Relaxed structures from a DFT study of the etch step (*Si)SiH2Cl + H2O(g) → *SiH + SiH2Cl(OH)(g) (H2O breaking the last Si-Si back bond) on Si(111), with one H on each top Si atom

They can include metastable forms and reference structures, such as a clean host or a free molecule. Learned potentials proposed many of the starting structures, and made any amorphous part.

A slab (1 Cl, 21 H, 1 O and 55 Si atoms), relaxed in r2SCAN+rVV10 with the first 27 atoms held:
78
Lattice="11.531 0 0 -5.7655 9.9861 0 0 0 27.5" pbc="T T F"
H 1.922 1.11 6
H 5.765 1.11 6
H 9.609 1.11 6
H 0 4.438 6
H 3.844 4.438 6
H 7.687 4.438 6
H -1.922 7.767 6
H 1.922 7.767 6
H 5.766 7.767 6
Si 1.922 1.11 7.496
Si 5.765 1.11 7.496
Si 9.609 1.11 7.496
Si 0 4.438 7.496
Si 3.844 4.438 7.496
Si 7.687 4.438 7.496
Si -1.922 7.767 7.496
Si 1.922 7.767 7.496
Si 5.766 7.767 7.496
Si 0 0 8.28
Si 3.844 0 8.28
Si 7.687 0 8.28
Si -1.922 3.329 8.28
Si 1.922 3.329 8.28
Si 5.766 3.329 8.28
Si -3.844 6.657 8.28
Si 0 6.657 8.28
Si 3.844 6.657 8.28
Si 3.843 -0.001 10.632
Si 7.687 -0.001 10.629
Si -1.921 3.331 10.623
Si 1.926 3.325 10.631
Si 5.764 3.327 10.632
Si -3.846 6.66 10.63
Si -0.001 6.659 10.625
Si 3.845 6.657 10.631
Si -5.764 9.985 10.63
Si -0.001 2.22 11.407
Si 3.846 2.215 11.433
Si 7.691 2.221 11.407
Si -1.922 5.549 11.406
Si 1.921 5.547 11.409
Si 5.767 5.546 11.422
Si -3.843 8.877 11.425
Si 0 8.875 11.416
Si 3.845 8.876 11.418
Si 0 2.22 13.754
Si 3.848 2.203 13.795
Si 7.693 2.221 13.753
Si 1.916 5.549 13.759
Si 5.774 5.549 13.779
Si -1.923 5.557 13.752
Si -3.839 8.878 13.78
Si -0.003 8.873 13.766
Si 3.844 8.877 13.77
Si 1.908 1.111 14.543
Si 5.79 1.101 14.532
Si 9.611 1.113 14.523
Si -0.008 4.438 14.517
Si 3.843 4.436 14.522
Si 7.701 4.435 14.527
Si -1.919 7.764 14.543
Si 1.921 7.767 14.528
Si 5.767 7.77 14.537
H 1.856 1.129 16.033
H 5.873 1.083 16.016
H 9.611 1.12 16.018
H -0.02 4.44 16.012
H 7.726 4.439 16.021
H -1.913 7.733 16.035
H 1.915 7.766 16.023
H 5.766 7.772 16.033
Si 3.65 4.517 16.848
H 2.389 3.881 17.302
H 3.702 5.906 17.364
O 3.974 0.225 17.555
H 4.325 1.109 17.715
Cl 5.19 3.485 17.799
H 3.284 0.116 18.216

A slab (1 Cl, 21 H, 1 O and 55 Si atoms), relaxed in r2SCAN+rVV10 with the first 27 atoms held:
78
Lattice="11.531 0 0 -5.7655 9.9861 0 0 0 27.5" pbc="T T F"
H 1.922 1.11 6
H 5.765 1.11 6
H 9.609 1.11 6
H 0 4.438 6
H 3.844 4.438 6
H 7.687 4.438 6
H -1.922 7.767 6
H 1.922 7.767 6
H 5.766 7.767 6
Si 1.922 1.11 7.496
Si 5.765 1.11 7.496
Si 9.609 1.11 7.496
Si 0 4.438 7.496
Si 3.844 4.438 7.496
Si 7.687 4.438 7.496
Si -1.922 7.767 7.496
Si 1.922 7.767 7.496
Si 5.766 7.767 7.496
Si 0 0 8.28
Si 3.844 0 8.28
Si 7.687 0 8.28
Si -1.922 3.329 8.28
Si 1.922 3.329 8.28
Si 5.766 3.329 8.28
Si -3.844 6.657 8.28
Si 0 6.657 8.28
Si 3.844 6.657 8.28
Si 0 0.001 10.629
Si 3.845 0.002 10.63
Si -1.92 3.327 10.63
Si 1.922 3.328 10.632
Si 5.764 3.326 10.631
Si -3.841 6.657 10.625
Si 0.003 6.657 10.63
Si 3.842 6.656 10.631
Si 1.92 9.984 10.627
Si 0.002 2.218 11.422
Si 3.843 2.219 11.427
Si 7.688 2.216 11.411
Si -1.92 5.547 11.41
Si 1.922 5.546 11.425
Si 5.77 5.549 11.41
Si -3.842 8.875 11.408
Si 0 8.875 11.418
Si 3.842 8.876 11.412
Si 0.002 2.218 13.775
Si 3.843 2.215 13.784
Si 7.687 2.207 13.76
Si 1.92 5.547 13.78
Si 5.767 5.546 13.761
Si -1.915 5.551 13.758
Si -3.836 8.876 13.756
Si -0.003 8.873 13.769
Si 3.836 8.879 13.761
Si 1.919 1.099 14.539
Si 5.768 1.105 14.538
Si 9.611 1.108 14.532
Si -0.005 4.437 14.54
Si 3.848 4.439 14.541
Si 7.696 4.43 14.503
Si -1.922 7.764 14.535
Si 1.921 7.768 14.536
Si 5.766 7.774 14.505
H 1.911 1.057 16.03
H 5.78 1.102 16.033
H 9.603 1.103 16.027
H -0.036 4.449 16.032
H 7.709 4.395 16.001
H -1.93 7.761 16.029
H 1.922 7.779 16.031
H 5.745 7.795 16.002
Si 4.022 4.558 16.871
H 5.288 3.935 17.328
H 3.989 5.972 17.317
H 7.605 5.797 17.36
H 6.963 7.165 17.496
Cl 2.459 3.568 17.782
O 7.512 6.534 17.971

A slab (1 Cl, 21 H, 1 O and 55 Si atoms), relaxed in r2SCAN+rVV10 with the first 27 atoms held:
78
Lattice="11.531 0 0 -5.7655 9.9861 0 0 0 27.5" pbc="T T F"
H 1.922 1.11 6
H 5.765 1.11 6
H 9.609 1.11 6
H 0 4.438 6
H 3.844 4.438 6
H 7.687 4.438 6
H -1.922 7.767 6
H 1.922 7.767 6
H 5.766 7.767 6
Si 1.922 1.11 7.496
Si 5.765 1.11 7.496
Si 9.609 1.11 7.496
Si 0 4.438 7.496
Si 3.844 4.438 7.496
Si 7.687 4.438 7.496
Si -1.922 7.767 7.496
Si 1.922 7.767 7.496
Si 5.766 7.767 7.496
Si 0 0 8.28
Si 3.844 0 8.28
Si 7.687 0 8.28
Si -1.922 3.329 8.28
Si 1.922 3.329 8.28
Si 5.766 3.329 8.28
Si -3.844 6.657 8.28
Si 0 6.657 8.28
Si 3.844 6.657 8.28
Si 3.845 -0.001 10.632
Si -1.922 3.33 10.623
Si 1.924 3.327 10.633
Si 5.762 3.325 10.631
Si -3.842 6.658 10.625
Si 0.002 6.66 10.63
Si 3.842 6.657 10.631
Si -5.765 9.985 10.63
Si 1.921 9.985 10.63
Si -0.002 2.22 11.407
Si 3.843 2.214 11.433
Si 7.69 2.22 11.408
Si -1.92 5.549 11.406
Si 1.922 5.547 11.422
Si 5.768 5.547 11.409
Si -3.842 8.874 11.416
Si 0 8.877 11.425
Si 3.844 8.876 11.418
Si -0.003 2.221 13.753
Si 3.843 2.203 13.794
Si 7.69 2.219 13.755
Si 1.915 5.55 13.778
Si 5.773 5.548 13.759
Si -1.919 5.556 13.751
Si -3.839 8.871 13.767
Si -0.003 8.877 13.781
Si 3.845 8.876 13.77
Si 1.902 1.1 14.53
Si 5.783 1.111 14.544
Si 9.611 1.112 14.523
Si -0.01 4.435 14.527
Si 3.846 4.435 14.521
Si 7.699 4.437 14.517
Si -1.921 7.763 14.544
Si 1.923 7.77 14.537
Si 5.769 7.766 14.528
H 1.82 1.083 16.015
H 5.832 1.129 16.035
H 9.611 1.118 16.019
H -0.033 4.438 16.021
H 7.711 4.44 16.012
H -1.927 7.73 16.035
H 1.925 7.771 16.033
H 5.775 7.763 16.024
Si 4.035 4.525 16.847
H 5.302 3.908 17.307
H 3.965 5.915 17.358
O 3.726 0.211 17.572
H 3.335 1.088 17.667
Cl 2.504 3.48 17.796
H 4.367 0.157 18.286

A slab (1 Cl, 21 H, 1 O and 55 Si atoms), relaxed in r2SCAN+rVV10 with the first 27 atoms held:
78
Lattice="11.531 0 0 -5.7655 9.9861 0 0 0 27.5" pbc="T T F"
H 1.922 1.11 6
H 5.765 1.11 6
H 9.609 1.11 6
H 0 4.438 6
H 3.844 4.438 6
H 7.687 4.438 6
H -1.922 7.767 6
H 1.922 7.767 6
H 5.766 7.767 6
Si 1.922 1.11 7.496
Si 5.765 1.11 7.496
Si 9.609 1.11 7.496
Si 0 4.438 7.496
Si 3.844 4.438 7.496
Si 7.687 4.438 7.496
Si -1.922 7.767 7.496
Si 1.922 7.767 7.496
Si 5.766 7.767 7.496
Si 0 0 8.28
Si 3.844 0 8.28
Si 7.687 0 8.28
Si -1.922 3.329 8.28
Si 1.922 3.329 8.28
Si 5.766 3.329 8.28
Si -3.844 6.657 8.28
Si 0 6.657 8.28
Si 3.844 6.657 8.28
Si 3.849 0 10.631
Si -1.923 3.329 10.629
Si 1.923 3.331 10.632
Si 5.766 3.327 10.63
Si -3.842 6.659 10.625
Si 0.001 6.658 10.633
Si 3.838 6.655 10.632
Si -5.765 9.985 10.622
Si 1.92 9.985 10.631
Si 0.001 2.215 11.405
Si 3.844 2.219 11.421
Si 7.688 2.218 11.418
Si -1.922 5.55 11.414
Si 1.918 5.547 11.436
Si 5.767 5.549 11.408
Si -3.841 8.878 11.403
Si 0.002 8.874 11.431
Si 3.846 8.877 11.407
Si 0.001 2.213 13.749
Si -3.837 8.877 13.748
Si 3.846 2.211 13.777
Si 7.689 2.216 13.771
Si -1.924 5.553 13.764
Si 1.91 5.553 13.799
Si 5.769 5.553 13.757
Si 0.004 8.87 13.79
Si 3.845 8.876 13.753
Si 1.917 1.103 14.526
Si 5.77 1.106 14.542
Si 9.615 1.105 14.522
Si -0.018 4.421 14.527
Si 3.846 4.438 14.523
Si 7.689 4.438 14.523
Si -1.928 7.769 14.538
Si 5.772 7.776 14.515
Si 1.937 7.777 14.554
H 1.907 1.085 16.021
H 5.773 1.111 16.037
H 9.626 1.105 16.018
H -0.077 4.356 16.013
H 7.687 4.446 16.021
H -1.981 7.784 16.03
H 1.996 7.814 16.042
H 5.784 7.786 16.01
Si 4.029 4.548 16.85
H 4.235 5.945 17.303
H 5.137 3.705 17.359
O 0.157 6.659 17.463
H 0.778 5.941 17.633
Cl 2.3 3.879 17.798
H -0.685 6.325 17.784

A molecule (1 Cl, 3 H, 1 O and 1 Si atoms), relaxed in r2SCAN+rVV10:
6
pbc="F F F"
Si -0.165 0.123 0.333
H 0.941 0.65 1.159
H -1.45 0.777 0.624
Cl -0.32 -1.873 0.796
O 0.099 0.343 -1.261
H 0.896 -0.02 -1.651
